Relaxed crystal structures

Mg4Ti2C (P-3m1), no spin, relaxed in r2SCAN:
{"group": "P-3m1", "cell": {"a": 3.13, "c": 15.008}, "sites": [["C", "1a", 0, 0, 0], ["Ti", "2d", "1/3", "2/3", 0.0738], ["Mg", "2d", "2/3", "1/3", 0.2414], ["Mg", "2d", "1/3", "2/3", 0.4144]]}

Ti5Al2C3 (R-3m), relaxed in PBEsol:
{"group": "R-3m", "cell": {"a": 3.045, "c": 48.215}, "sites": [["Ti", "3a", 0, 0, 0], ["Ti", "6c", 0, 0, 0.1902], ["Ti", "6c", 0, 0, 0.2846], ["Al", "6c", 0, 0, 0.0961], ["C", "3b", 0, 0, 0.5], ["C", "6c", 0, 0, 0.3599]]}
